Relaxed structures from a DFT study of these cases:
- Co on Al's site in Al3Sc (Pm-3m)
- off-center Co on Sc's site in Al3Sc (Pm-3m)

They can include metastable forms and reference structures, such as a clean host or a free molecule. Learned potentials proposed many of the starting structures, and made any amorphous part.

A periodic cell (Al162CoSc53, net moment 0.4 μB), relaxed in r2SCAN:
216
Lattice="12.2612 0 12.2612 0 12.2612 12.2612 -12.2612 0 12.2612" pbc="T T T"
Sc 0 0 4.101
Al -2.044 0.001 6.119
Al 2.044 0.001 6.119
Al -4.089 2.039 6.126
Al 0 2.046 6.123
Al 4.089 2.039 6.126
Al -2.043 4.086 6.127
Al 2.043 4.086 6.127
Al 0 6.131 6.129
Sc 0 -0.001 8.166
Al -6.135 2.039 8.173
Al -2.045 2.042 8.171
Al 2.045 2.042 8.171
Al 6.135 2.039 8.173
Sc 0 4.085 8.171
Al -2.046 6.128 8.173
Al 2.046 6.128 8.173
Sc 0 8.166 8.173
Al -6.142 0.001 10.218
Al -2.046 0 10.215
Al 2.046 0 10.215
Al 6.142 0.001 10.218
Al -4.091 2.042 10.216
Al 0 2.043 10.215
Al 4.091 2.042 10.216
Al -6.135 4.086 10.218
Al -2.047 4.083 10.215
Al 2.047 4.083 10.215
Al 6.135 4.086 10.218
Al -4.088 6.128 10.216
Al 0 6.126 10.212
Al 4.088 6.128 10.216
Al -2.033 8.176 10.229
Al 2.033 8.176 10.229
Al 0 10.254 10.288
Sc -8.16 0 12.261
Sc -4.095 -0.001 12.261
Sc 0 0.002 12.261
Sc 4.095 -0.001 12.261
Sc 8.16 0 12.261
Al -6.138 2.046 12.261
Al -2.046 2.043 12.261
Al 2.046 2.043 12.261
Al 6.138 2.046 12.261
Sc -4.09 4.085 12.261
Sc 0 4.09 12.261
Sc 4.09 4.085 12.261
Al -6.132 6.131 12.261
Al -2.049 6.126 12.261
Al 2.049 6.126 12.261
Al 6.132 6.131 12.261
Sc 0 8.135 12.261
Sc -4.088 8.166 12.261
Sc 4.088 8.166 12.261
Al -1.973 10.254 12.261
Al 1.973 10.254 12.261
Al -10.329 0.006 14.193
Al 10.329 0.006 14.193
Al 0 10.254 14.234
Al -6.142 0.001 14.305
Al -2.046 0 14.307
Al 2.046 0 14.307
Al 6.142 0.001 14.305
Al -8.198 2.037 14.292
Al -4.091 2.042 14.306
Al 0 2.043 14.307
Al 4.091 2.042 14.306
Al 8.198 2.037 14.292
Al -6.135 4.086 14.304
Al -2.047 4.083 14.308
Al 2.047 4.083 14.308
Al 6.135 4.086 14.304
Al -8.174 6.133 14.304
Al -4.088 6.128 14.307
Al 0 6.126 14.311
Al 4.088 6.128 14.307
Al 8.174 6.133 14.304
Al -6.127 8.177 14.306
Al -2.033 8.176 14.294
Al 2.033 8.176 14.294
Al 6.127 8.177 14.306
Al -4.061 10.226 14.286
Al 4.061 10.226 14.286
Al -10.23 2.037 16.325
Al -6.135 2.039 16.35
Al 6.135 2.039 16.35
Al 10.23 2.037 16.325
Sc -8.18 4.078 16.342
Sc 8.18 4.078 16.342
Al -10.218 6.133 16.349
Al -6.129 6.131 16.346
Al -2.046 6.128 16.349
Al 2.046 6.128 16.349
Al 6.129 6.131 16.346
Al 10.218 6.133 16.349
Sc -4.073 8.186 16.335
Sc 0 8.166 16.35
Sc 4.073 8.186 16.335
Al -6.125 10.219 16.347
Al -2.025 10.226 16.322
Al 2.025 10.226 16.322
Al 6.125 10.219 16.347
Sc -4.072 12.259 16.333
Sc 4.072 12.259 16.333
Sc 0 -0.001 16.356
Al -2.045 2.042 16.352
Al 2.045 2.042 16.352
Sc -4.091 4.084 16.353
Sc 0 4.085 16.351
Sc 4.091 4.084 16.353
Sc -8.172 8.173 16.35
Sc 8.172 8.173 16.35
Al -2.044 0.001 18.403
Al 2.044 0.001 18.403
Al -4.089 2.039 18.397
Al 0 2.046 18.399
Al 4.089 2.039 18.397
Al -6.131 4.082 18.392
Al -2.043 4.086 18.396
Al 2.043 4.086 18.396
Al 6.131 4.082 18.392
Al -8.177 6.131 18.393
Al -4.084 6.131 18.39
Al 0 6.131 18.393
Al 4.084 6.131 18.39
Al 8.177 6.131 18.393
Al -10.216 8.177 18.396
Al -6.131 8.181 18.392
Al -2.045 8.177 18.388
Al 2.045 8.177 18.388
Al 6.131 8.181 18.392
Al 10.216 8.177 18.396
Al -8.175 10.219 18.398
Al -4.086 10.219 18.386
Al 0 10.216 18.382
Al 4.086 10.219 18.386
Al 8.175 10.219 18.398
Al -6.131 12.257 18.392
Al 6.131 12.257 18.392
Sc 0 0 20.421
Sc -8.17 4.084 20.431
Sc -4.081 4.078 20.441
Sc 0 4.092 20.442
Sc 4.081 4.078 20.441
Sc 8.17 4.084 20.431
Al -6.132 6.131 20.438
Al -2.043 6.133 20.435
Al 2.043 6.133 20.435
Al 6.132 6.131 20.438
Sc -8.188 8.186 20.449
Sc -4.089 8.173 20.433
Sc 0 8.178 20.431
Sc 4.089 8.173 20.433
Sc 8.188 8.186 20.449
Al -6.136 10.219 20.437
Al -2.046 10.218 20.432
Al 2.046 10.218 20.432
Al 6.136 10.219 20.437
Sc -4.089 12.26 20.433
Sc 4.089 12.26 20.433
Al -2.031 2.037 20.459
Al 2.031 2.037 20.459
Al -10.236 10.226 20.462
Al 10.236 10.226 20.462
Sc -8.19 12.259 20.451
Sc 8.19 12.259 20.451
Al -4.064 2.037 22.491
Al 0 2.044 22.501
Al 4.064 2.037 22.491
Al -2.04 4.095 22.482
Al 2.04 4.095 22.482
Al -4.088 6.133 22.479
Al 0 6.142 22.481
Al 4.088 6.133 22.479
Al -6.135 8.177 22.478
Al -2.045 8.18 22.477
Al 2.045 8.18 22.477
Al 6.135 8.177 22.478
Al -8.2 10.226 22.497
Al -4.091 10.218 22.476
Al 0 10.222 22.476
Al 4.091 10.218 22.476
Al 8.2 10.226 22.497
Al -1.932 0.006 22.591
Al 1.932 0.006 22.591
Co 0 0.729 24.522
Al -2.021 2.044 24.522
Al 2.021 2.044 24.522
Sc -4.081 4.092 24.522
Sc 0 4.117 24.522
Sc 4.081 4.092 24.522
Al -2.042 6.142 24.522
Al 2.042 6.142 24.522
Sc -4.091 8.178 24.522
Sc 0 8.184 24.522
Sc 4.091 8.178 24.522
Al -6.14 10.216 24.522
Al -2.046 10.222 24.522
Al 2.046 10.222 24.522
Al 6.14 10.216 24.522
Al 0 2.044 26.544
Al -2.04 4.095 26.563
Al 2.04 4.095 26.563
Al 0 6.142 26.564
Al -2.045 8.18 26.568
Al 2.045 8.18 26.568
Al -4.091 10.218 26.569
Al 0 10.222 26.569
Al 4.091 10.218 26.569
Sc 0 4.092 28.603
Sc 0 8.178 28.613
Al -2.046 10.218 28.613
Al 2.046 10.218 28.613
Sc -4.089 12.26 28.612
Sc 4.089 12.26 28.612
Al 0 10.216 30.662

A periodic cell (Al161CoSc54, net moment 1.4 μB), relaxed in r2SCAN:
216
Lattice="12.2612 0 12.2612 0 12.2612 12.2612 -12.2612 0 12.2612" pbc="T T T"
Co 0 2.044 2.044
Sc 0 4.096 4.096
Al -2.041 0.009 6.122
Al 2.041 0.009 6.122
Al -4.077 2.044 6.12
Al 0 2.044 6.125
Al 4.077 2.044 6.12
Al -2.041 4.078 6.122
Al 2.041 4.078 6.122
Al 0 6.131 6.131
Sc -8.177 0.001 8.178
Sc -4.085 0.001 8.17
Sc 0 0.001 8.172
Sc 4.085 0.001 8.17
Sc 8.177 0.001 8.178
Al -6.131 2.044 8.174
Al -2.042 2.044 8.177
Al 2.042 2.044 8.177
Al 6.131 2.044 8.174
Sc -4.085 4.086 8.17
Sc 0 4.086 8.172
Sc 4.085 4.086 8.17
Al -2.043 6.13 8.175
Al 2.043 6.13 8.175
Sc 0 8.174 8.174
Al -6.131 0.002 10.219
Al -2.043 0 10.217
Al 2.043 0 10.217
Al 6.131 0.002 10.219
Al -8.184 2.044 10.228
Al -4.086 2.044 10.216
Al 0 2.044 10.218
Al 4.086 2.044 10.216
Al 8.184 2.044 10.228
Al -6.131 4.085 10.219
Al -2.043 4.087 10.217
Al 2.043 4.087 10.217
Al 6.131 4.085 10.219
Al -4.087 6.13 10.218
Al 0 6.13 10.218
Al 4.087 6.13 10.218
Al -2.043 8.174 10.218
Al 2.043 8.174 10.218
Al 0 10.217 10.217
Sc -8.181 0.005 12.266
Sc -4.086 0 12.261
Sc 0 0 12.261
Sc 4.086 0 12.261
Sc 8.181 0.005 12.266
Al -10.282 2.044 12.343
Al -6.134 2.044 12.262
Al -2.043 2.044 12.261
Al 2.043 2.044 12.261
Al 6.134 2.044 12.262
Al 10.282 2.044 12.343
Sc -8.181 4.082 12.266
Sc -4.086 4.087 12.261
Sc 0 4.088 12.261
Sc 4.086 4.087 12.261
Sc 8.181 4.082 12.266
Al -6.131 6.13 12.263
Al -2.043 6.131 12.261
Al 2.043 6.131 12.261
Al 6.131 6.13 12.263
Sc -4.085 8.178 12.262
Sc 0 8.176 12.263
Sc 4.085 8.178 12.262
Al -2.041 10.226 12.271
Al 2.041 10.226 12.271
Sc 0 12.252 12.252
Al -6.134 0.001 14.305
Al -2.043 0 14.305
Al 2.043 0 14.305
Al 6.134 0.001 14.305
Al -10.282 0.082 14.305
Al 10.282 0.082 14.305
Al -8.163 2.044 14.305
Al -4.088 2.044 14.305
Al 0 2.044 14.305
Al 4.088 2.044 14.305
Al 8.163 2.044 14.305
Al -10.282 4.005 14.305
Al 10.282 4.005 14.305
Al -6.134 4.086 14.305
Al -2.043 4.087 14.305
Al 2.043 4.087 14.305
Al 6.134 4.086 14.305
Al -8.184 6.12 14.305
Al -4.086 6.132 14.305
Al 0 6.13 14.305
Al 4.086 6.132 14.305
Al 8.184 6.12 14.305
Al -6.131 8.174 14.305
Al -2.042 8.172 14.305
Al 2.042 8.172 14.305
Al 6.131 8.174 14.305
Al -4.077 10.228 14.305
Al 0 10.223 14.305
Al 4.077 10.228 14.305
Sc -8.181 0.005 16.343
Sc -4.086 0 16.348
Sc 0 0 16.349
Sc 4.086 0 16.348
Sc 8.181 0.005 16.343
Al -10.282 2.044 16.267
Al -6.134 2.044 16.347
Al -2.043 2.044 16.348
Al 2.043 2.044 16.348
Al 6.134 2.044 16.347
Al 10.282 2.044 16.267
Sc -8.181 4.082 16.343
Sc -4.086 4.087 16.348
Sc 0 4.088 16.349
Sc 4.086 4.087 16.348
Sc 8.181 4.082 16.343
Al -6.131 6.13 16.347
Al -2.043 6.131 16.349
Al 2.043 6.131 16.349
Al 6.131 6.13 16.347
Sc -8.177 8.17 16.347
Sc -4.085 8.178 16.347
Sc 0 8.176 16.347
Sc 4.085 8.178 16.347
Sc 8.177 8.17 16.347
Al -2.041 10.226 16.339
Al 2.041 10.226 16.339
Sc 0 12.252 16.357
Al -6.131 0.002 18.391
Al -2.043 0 18.393
Al 2.043 0 18.393
Al 6.131 0.002 18.391
Al -4.086 2.044 18.393
Al 0 2.044 18.391
Al 4.086 2.044 18.393
Al -6.131 4.085 18.391
Al -2.043 4.087 18.393
Al 2.043 4.087 18.393
Al 6.131 4.085 18.391
Al -8.175 6.128 18.389
Al -4.087 6.13 18.391
Al 0 6.13 18.392
Al 4.087 6.13 18.391
Al 8.175 6.128 18.389
Al -10.218 8.175 18.391
Al -6.131 8.174 18.39
Al -2.043 8.174 18.391
Al 2.043 8.174 18.391
Al 6.131 8.174 18.39
Al 10.218 8.175 18.391
Al -8.174 10.218 18.391
Al -4.086 10.22 18.389
Al 0 10.217 18.392
Al 4.086 10.22 18.389
Al 8.174 10.218 18.391
Sc 0 0.001 20.437
Al -2.042 2.044 20.433
Al 2.042 2.044 20.433
Sc -4.085 4.086 20.439
Sc 0 4.086 20.437
Sc 4.085 4.086 20.439
Al -6.131 6.129 20.435
Al -2.043 6.13 20.435
Al 2.043 6.13 20.435
Al 6.131 6.129 20.435
Sc -8.172 8.174 20.435
Sc -4.089 8.174 20.435
Sc 0 8.174 20.435
Sc 4.089 8.174 20.435
Sc 8.172 8.174 20.435
Al -10.218 10.218 20.435
Al -6.131 10.219 20.435
Al -2.043 10.218 20.436
Al 2.043 10.218 20.436
Al 6.131 10.219 20.435
Al 10.218 10.218 20.435
Al -2.041 0.009 22.487
Al 2.041 0.009 22.487
Al 0 2.044 22.485
Al -2.041 4.078 22.487
Al 2.041 4.078 22.487
Al -4.086 6.128 22.481
Al 0 6.131 22.479
Al 4.086 6.128 22.481
Al -6.131 8.174 22.481
Al -2.043 8.175 22.479
Al 2.043 8.175 22.479
Al 6.131 8.174 22.481
Al -8.175 10.22 22.481
Al -4.087 10.218 22.479
Al 0 10.218 22.479
Al 4.087 10.218 22.479
Al 8.175 10.22 22.481
Sc 0 4.096 24.514
Al -2.041 6.122 24.532
Al 2.041 6.122 24.532
Sc -4.085 8.17 24.524
Sc 0 8.172 24.524
Sc 4.085 8.17 24.524
Al -6.131 10.219 24.524
Al -2.043 10.217 24.522
Al 2.043 10.217 24.522
Al 6.131 10.219 24.524
Al 0 6.125 26.566
Al -2.042 8.177 26.566
Al 2.042 8.177 26.566
Al -4.086 10.216 26.566
Al 0 10.218 26.566
Al 4.086 10.216 26.566
Al -2.041 6.122 28.6
Al 2.041 6.122 28.6
Sc 0 8.172 28.608
Al -6.131 10.219 28.608
Al -2.043 10.217 28.61
Al 2.043 10.217 28.61
Al 6.131 10.219 28.608
Al 0 10.218 30.653
